Relaxed surfaces of NbAlO3 (Pmn21)

Miller indices refer to the conventional cell with roughly a = 2.9 Å, b = 7.2 Å, c = 5.0 Å. A slab's termination, or an adsorbate's site, needn't be the most stable one. Unless it was free, the lattice is the bulk crystal's, which may come from another functional.

A (010) slab (4 Al, 4 Nb and 12 O atoms), relaxed in r2SCAN:
20
Lattice="2.9746 0 0 0 5.0523 0 0 0 29.2262" pbc="T T F"
O 0.759 1.104 7.499
Al 2.247 1.1 8.286
O 1.571 2.278 9.75
O 2.82 4.976 9.743
Nb 2.954 3.221 11.001
Nb 1.416 0.653 11.102
O 2.914 4.861 12.302
O 1.46 2.388 12.382
Al 1.456 2.43 14.13
O 2.944 3.254 14.627
O 1.449 0.728 14.669
Al 2.936 4.956 15.165
O 2.933 4.914 16.913
O 1.478 2.335 16.994
Nb 0.002 3.179 18.193
Nb 1.439 0.694 18.294
O 2.822 4.804 19.546
O 1.572 2.45 19.553
Al 2.145 3.626 21.009
O 0.659 3.63 21.796

A (021) slab (8 Al, 8 Nb and 24 O atoms), relaxed in r2SCAN with the first 18 atoms held:
40
Lattice="2.9746 0 0 0 12.4384 0 0 0 28.0353" pbc="T T F"
O 0 4.888 11.698
Nb 0 2.73 11.815
O 0 8.981 11.807
O 1.487 1.252 12.432
Al 0 10.035 13.246
Nb 1.487 4.777 13.295
O 1.487 6.865 13.282
O 1.487 10.998 13.329
O 0 3.385 13.798
Al 1.487 0.261 13.867
O 0 8.993 14.644
O 0 0.647 14.753
Nb 0 6.834 14.761
O 1.487 5.356 15.378
Al 0 1.701 16.192
Nb 1.487 8.881 16.242
O 1.487 10.969 16.229
O 1.487 2.664 16.275
O 1.487 12.158 8.303
Nb 0 11.154 9.157
O 1.487 9.679 9.482
Al 0 5.844 10.188
O 1.487 6.927 10.325
Nb 1.487 0.615 10.402
O 1.487 2.666 10.362
Al 1.487 8.608 10.877
O 0 11.693 11.074
Al 1.487 4.383 16.842
O 0 7.499 16.766
O 0 0.613 17.541
Nb 0 10.938 17.714
O 0 4.393 17.767
O 1.487 9.489 18.336
Nb 1.487 0.666 19.127
Al 1.487 8.059 19.374
O 0 2.072 19.608
Al 0 3.904 19.638
O 0 11.763 19.669
O 0 7.586 19.937
O 1.487 4.469 20.157

A (031) slab (10 Al, 10 Nb and 30 O atoms), relaxed in r2SCAN with the first 24 atoms held:
50
Lattice="2.9746 0 0 0 16.8031 0 0 0 28.2224" pbc="T T F"
O 1.487 7.358 11.752
O 1.487 1.683 11.899
Nb 1.487 5.305 12.131
O 0 13.74 12.109
O 0 9.692 12.72
O 0 4.023 12.869
Nb 0 7.587 13.213
Al 0 15.031 13.341
O 1.487 15.993 13.254
Al 1.487 0.959 13.485
O 1.487 11.916 13.933
O 1.487 6.241 14.08
O 0 1.495 14.29
Nb 1.487 9.862 14.312
O 0 14.25 14.9
O 0 8.58 15.05
O 1.487 3.748 15.434
Nb 0 12.145 15.394
Al 0 2.785 15.522
Al 1.487 5.517 15.666
O 1.487 16.473 16.114
O 1.487 10.798 16.261
O 0 6.052 16.471
Nb 1.487 14.42 16.493
O 1.487 15.094 7.525
O 0 0.463 8.511
Nb 0 15.226 8.74
O 1.487 2.715 9.65
O 1.487 14.013 9.703
Nb 1.487 0.702 9.916
O 0 5.066 10.701
O 0 16.237 10.654
Nb 0 3.068 11.033
O 1.487 11.468 11.026
Al 0 10.407 11.092
Al 1.487 13.247 11.238
O 0 2.065 17.117
O 0 13.08 17.315
Nb 0 16.686 17.586
Al 1.487 9.84 17.751
O 1.487 8.093 17.884
Al 0 6.943 18.1
O 1.487 15.342 18.419
O 0 10.497 18.541
Nb 1.487 2.076 18.689
Al 0 12.26 18.897
O 0 0.852 19.4
O 1.487 12.765 19.636
Al 1.487 14.629 20.133
O 0 14.824 20.857

A (011) slab (6 Al, 6 Nb and 18 O atoms), relaxed in r2SCAN with the first 10 atoms held:
30
Lattice="2.9746 0 0 0 8.8394 0 0 0 26.5433" pbc="T T F"
O 1.487 2.444 11.536
Al 0 5.446 12.558
Nb 0 1.922 12.92
O 1.487 0.324 13.009
O 1.487 6.326 12.957
O 0 3.997 13.529
Al 1.487 7.75 14.032
O 0 1.88 15.008
Nb 1.487 3.359 14.998
O 0 7.819 14.996
O 1.487 8.476 7.555
Al 0 2.547 8.329
Nb 0 7.893 8.689
O 1.487 3.51 8.793
O 1.487 6.377 8.875
O 0 1.127 9.393
Al 1.487 4.952 9.85
Nb 1.487 0.507 10.834
O 0 7.885 10.775
O 0 4.974 10.852
O 1.487 5.333 15.687
Al 0 8.465 16.67
O 1.487 0.425 17.023
Nb 0 4.841 17.05
O 1.487 3.284 17.162
O 0 6.999 17.701
Al 1.487 1.831 18.257
O 0 1.605 19.015
O 0 4.893 19.142
Nb 1.487 6.274 19.05
